Relaxed structures: β-Al0.25In0.5Ga1.25O3/β-Al0.75In0.25GaO3 on β-Al0.25In0.25Ga1.5O3(010)

Each layer is strained to the substrate's lattice, and an alloy is one ordered cell. In a superlattice, the layers' middles were held while the interfaces relaxed.

Bulk beta-Al0.75In0.25GaO3, strained in its (010) plane (Al0.75In0.25GaO3), relaxed in r2SCAN:
{"group": "Pm", "cell": {"a": 5.838, "b": 3.008, "c": 12.38, "beta": 103.35}, "sites": [["Al", "1a", 0.3289, 0, 0.6658], ["Al", "1b", 0.2976, 0.5, 0.1484], ["Al", "1b", 0.6788, 0.5, 0.841], ["Ga", "1a", 0.1968, 0, 0.9054], ["Ga", "1a", 0.7839, 0, 0.0821], ["Ga", "1b", 0.2175, 0.5, 0.42], ["Ga", "1b", 0.8135, 0.5, 0.6074], ["In", "1a", 0.6808, 0, 0.3421], ["O", "1a", 0.1017, 0, 0.1492], ["O", "1a", 0.2758, 0, 0.5085], ["O", "1a", 0.4377, 0, 0.8257], ["O", "1a", 0.5409, 0, 0.1596], ["O", "1a", 0.7596, 0, 0.52], ["O", "1a", 0.8793, 0, 0.8353], ["O", "1b", 0.1318, 0.5, 0.6691], ["O", "1b", 0.2481, 0.5, 0.993], ["O", "1b", 0.4066, 0.5, 0.3167], ["O", "1b", 0.5671, 0.5, 0.6819], ["O", "1b", 0.733, 0.5, 0.994], ["O", "1b", 0.9206, 0.5, 0.3349]]}

A superlattice of the two layers (14 Al, 32 Ga, 10 In and 84 O atoms), relaxed in r2SCAN:
140
Lattice="5.838 0 0 -2.8594 12.0453 0 0 0 21.5371" pbc="T T T"
Ga 4.362 1.022 0.032
O 0.187 1.825 0.049
O 2.709 1.923 0.031
In 3 4.086 0.045
O 2.914 6.209 0.01
Ga -1.413 10.954 0.039
O 0.14 6.083 0.078
O -1.242 8.072 1.367
O 1.396 8.21 1.442
Ga 2.982 7.241 1.524
O 4.329 0.05 1.594
Al 1.323 1.804 1.586
O 1.485 3.777 1.582
O 4.369 3.991 1.603
Ga 0.052 4.964 1.564
Ga 1.636 10.2 1.568
O -1.381 11.995 1.57
Ga 4.371 1.066 3.141
O 0.211 1.831 3.147
O 2.708 1.924 3.124
In 2.97 4.093 3.141
O 2.935 6.249 3.105
In -0.035 7.982 3.094
O 0.234 10.12 3.143
O 2.84 10.136 3.133
O 0.141 5.859 3.182
Ga -1.389 11.051 3.151
O 4.356 0.108 4.719
Al 1.324 1.806 4.719
O 1.495 3.737 4.719
O 4.323 3.913 4.719
Ga 0.021 4.847 4.719
Ga 2.944 7.161 4.719
O -1.359 8.085 4.719
O 1.459 8.242 4.719
Ga 1.669 10.261 4.719
O -1.376 12.028 4.719
Ga 4.379 1.074 6.292
O 0.211 1.854 6.292
O 2.705 1.909 6.292
In 2.968 4.052 6.292
O 0.094 5.824 6.292
O 2.875 6.183 6.292
In -0.011 7.98 6.292
O 0.244 10.138 6.292
O 2.838 10.19 6.292
Ga -1.374 11.062 6.292
O 4.353 0.091 7.856
Al 1.324 1.808 7.862
O 1.496 3.738 7.861
O 4.321 3.913 7.862
Ga 0.02 4.845 7.852
Ga 2.944 7.185 7.859
O -1.354 8.106 7.877
O 1.443 8.239 7.876
Ga 1.658 10.239 7.857
O -1.378 12.025 7.863
Ga 4.366 1.067 9.419
O 0.204 1.836 9.417
O 2.702 1.924 9.438
In 2.965 4.098 9.427
O 0.141 5.857 9.386
O 0.232 10.115 9.43
O 2.837 10.118 9.434
Ga -1.394 11.035 9.415
O 2.937 6.251 9.457
In -0.037 7.974 9.487
O 4.327 0.048 10.959
Al 1.321 1.801 10.967
O 1.482 3.775 10.975
O 4.37 3.977 10.955
Ga 0.047 4.955 10.993
Ga 2.978 7.243 11.029
Ga 1.628 10.2 10.987
O -1.387 11.993 10.984
O 1.391 8.204 11.121
O -1.253 8.081 11.196
Ga 4.361 1.028 12.51
O 0.186 1.825 12.497
O 2.706 1.92 12.514
In 2.997 4.083 12.504
O 0.133 6.085 12.468
O 2.912 6.204 12.534
Ga -1.414 10.947 12.506
Al 0.012 8.023 12.573
O 0.184 9.961 12.569
O 2.775 10.112 12.567
Al 1.317 1.795 14.018
O 1.468 3.814 14.016
O 4.419 4.027 14.012
Ga 0.07 5.057 14.011
Ga 3.008 7.299 14.014
O -1.146 8.03 14.048
O 1.36 8.207 14.024
Al 1.555 10.15 14.024
O -1.386 11.979 14.026
O 1.44 11.995 14.007
Ga 4.342 0.989 15.522
O 0.167 1.798 15.522
O 2.701 1.923 15.522
In 2.996 4.12 15.522
O 0.156 6.126 15.522
O 2.948 6.263 15.522
Al 0.017 8.019 15.522
O 0.194 9.946 15.522
O 2.745 10.061 15.522
Ga -1.44 10.906 15.522
Al 1.313 1.788 17.026
O 1.468 3.815 17.026
O 4.417 4.034 17.026
Ga 0.069 5.059 17.026
Ga 3.013 7.316 17.026
O -1.144 8.059 17.026
O 1.361 8.214 17.026
Al 1.558 10.129 17.026
O -1.391 11.961 17.026
O 1.437 11.973 17.026
Ga 4.344 0.991 18.536
O 0.17 1.802 18.54
O 2.706 1.93 18.534
In 3.002 4.118 18.543
O 0.161 6.113 18.545
O 2.944 6.259 18.53
Al 0.015 8.014 18.525
O 0.19 9.947 18.54
O 2.74 10.078 18.538
Ga -1.442 10.923 18.547
O -1.14 8.017 20.02
O 1.366 8.209 20.046
Al 1.554 10.151 20.044
Al 1.315 1.802 20.055
O 1.474 3.813 20.059
O 4.415 4.037 20.065
Ga 0.073 5.058 20.065
Ga 3.01 7.29 20.051
O -1.384 11.986 20.051
O 1.439 12.002 20.06
Al 0.012 8.023 21.507
O 0.181 9.96 21.508
O 2.773 10.123 21.514
